Relaxed structures from a DFT study of a vacancy of C in SiC (P63mc); 4H polytype, on the quasi-cubic site of C

They can include metastable forms, forms that only their symmetry keeps from distorting, and reference structures, such as a clean host or a free molecule. Many lattices were held, and may come from another functional. Learned potentials proposed many of the starting structures, and made any amorphous part.

A supercell with the defect (79 C and 80 Si atoms, charge +1, net moment 1 μB), relaxed in HSE06:
159
Lattice="-6.1558 10.6622 0 7.6948 -2.6655 -10.0772 -12.3116 -5.3311 0" pbc="T T T"
Si -0.018 -5.343 -10.063
Si -7.692 -2.669 -10.074
Si 1.538 -2.659 -10.071
Si 6.154 0.002 -10.075
Si -7.703 2.659 -10.073
Si -4.636 2.653 -10.062
Si -1.532 2.659 -10.071
Si -3.086 5.325 -10.071
C -6.152 -5.324 -8.178
C -3.078 -5.332 -8.188
C -7.686 -2.667 -8.176
C -4.608 -2.66 -8.188
C -1.532 -2.663 -8.191
C 1.543 -2.664 -8.187
C 4.618 -2.669 -8.202
C -9.234 0.001 -8.188
C -6.158 0.001 -8.188
C -3.072 0.005 -8.191
C 0.003 0.002 -8.191
C 3.08 0.001 -8.188
C -10.773 2.667 -8.188
C -7.696 2.665 -8.182
C -4.621 2.665 -8.179
C -1.535 2.668 -8.187
C 1.542 2.666 -8.188
C -6.159 5.329 -8.179
C -3.075 5.333 -8.188
C -0.006 5.336 -8.204
Si -4.617 -6.22 -7.557
Si -3.068 -3.555 -7.578
Si 0.005 -3.554 -7.561
Si -7.696 -0.888 -7.557
Si -4.613 -0.879 -7.578
Si -1.534 -0.885 -7.565
Si 1.541 -0.886 -7.558
Si 4.618 -0.888 -7.562
Si -9.236 1.776 -7.557
Si -6.16 1.775 -7.551
Si -3.075 1.783 -7.561
Si 0.004 1.778 -7.559
Si 3.082 1.777 -7.557
Si -7.699 4.441 -7.551
Si -4.618 4.443 -7.554
Si -1.537 4.445 -7.558
Si 1.536 4.444 -7.565
Si -3.075 7.11 -7.558
Si -0.001 7.109 -7.564
Si -6.139 -3.545 -7.548
C -7.689 -6.212 -5.664
C -9.223 -3.553 -5.66
C -3.046 -3.557 -5.676
C -10.774 -0.886 -5.667
C -7.693 -0.888 -5.659
C -4.605 -0.856 -5.677
C -1.534 -0.884 -5.668
C 1.542 -0.887 -5.663
C -12.311 1.78 -5.667
C -9.235 1.778 -5.66
C -6.157 1.774 -5.653
C -3.072 1.791 -5.669
C 0.005 1.779 -5.664
C -10.772 4.446 -5.66
C -7.699 4.445 -5.653
C -4.617 4.444 -5.661
C -1.537 4.448 -5.664
C -6.143 7.108 -5.668
C -3.072 7.111 -5.664
C -6.112 -3.528 -5.609
Si -1.512 -2.661 -5.057
Si -4.529 -2.612 -5.095
Si -3.062 0.024 -5.058
Si -9.231 -5.33 -5.04
Si -6.147 -5.328 -5.036
Si -10.768 -2.662 -5.042
Si -7.687 -2.659 -5.035
Si -12.31 0.004 -5.041
Si -9.235 0.001 -5.042
Si -6.155 -0.004 -5.043
Si 0.007 0.005 -5.043
Si -13.846 2.669 -5.041
Si -10.773 2.666 -5.042
Si -7.697 2.666 -5.039
Si -4.615 2.669 -5.04
Si -1.532 2.674 -5.043
Si -9.238 5.335 -5.043
Si -6.154 5.333 -5.039
Si -3.075 5.334 -5.04
Si -4.609 7.999 -5.042
C -10.775 -2.669 -3.151
C -3.078 0.018 -3.17
C -0.002 0 -3.153
C -1.539 2.667 -3.152
C -7.681 7.988 -3.17
C -4.618 7.992 -3.151
C -9.244 -5.339 -3.149
C -7.709 -2.685 -3.147
C -6.126 -0.056 -3.149
C -12.311 0.001 -3.15
C -9.233 -0.006 -3.15
C -13.855 2.662 -3.15
C -10.776 2.668 -3.15
C -7.696 2.664 -3.148
C -4.621 2.66 -3.15
C -12.337 5.324 -3.147
C -6.164 5.329 -3.149
C -3.082 5.328 -3.149
C -9.268 5.382 -3.149
Si -3.034 -1.749 -2.599
Si -7.718 -4.458 -2.51
Si -10.776 -4.444 -2.52
Si -12.312 -1.775 -2.52
Si -9.246 -1.777 -2.513
Si -6.213 -1.825 -2.456
Si -13.853 0.885 -2.519
Si -10.773 0.888 -2.519
Si -7.698 0.872 -2.513
Si -4.615 0.887 -2.518
Si -1.527 0.898 -2.519
Si -15.392 3.549 -2.518
Si -12.318 3.539 -2.512
Si -9.249 3.558 -2.513
Si -6.155 3.554 -2.518
Si -3.079 3.552 -2.519
Si -10.843 6.189 -2.454
Si -7.696 6.222 -2.518
Si -4.619 6.217 -2.518
Si -6.145 8.891 -2.52
C -9.262 8.869 -0.686
C -10.776 -4.445 -0.623
C -12.312 -1.778 -0.623
C -9.237 -1.78 -0.621
C -6.167 -1.783 -0.594
C -13.85 0.886 -0.622
C -10.77 0.888 -0.624
C -7.692 0.885 -0.624
C -4.62 0.888 -0.628
C -1.542 0.886 -0.625
C -15.393 3.552 -0.622
C -12.315 3.55 -0.62
C -9.234 3.555 -0.625
C -6.155 3.553 -0.624
C -3.077 3.553 -0.622
C -13.857 6.214 -0.618
C -10.783 6.209 -0.592
C -7.696 6.216 -0.628
C -4.615 6.217 -0.62
C -6.161 8.884 -0.628
Si -10.778 -2.67 -0.002
Si -12.312 -0.001 -0.006
Si -9.234 -0.002 -0.003
Si -3.086 -0.003 -0.019
Si -0.003 -0.002 -0.001
Si -13.857 2.661 -0.002
Si -10.773 2.664 -0.003
Si -7.693 2.665 -0.004
Si -4.617 2.666 -0.001
Si -6.154 5.328 -0.001
Si -7.702 7.99 -0.021
Si -4.62 7.993 -0.001
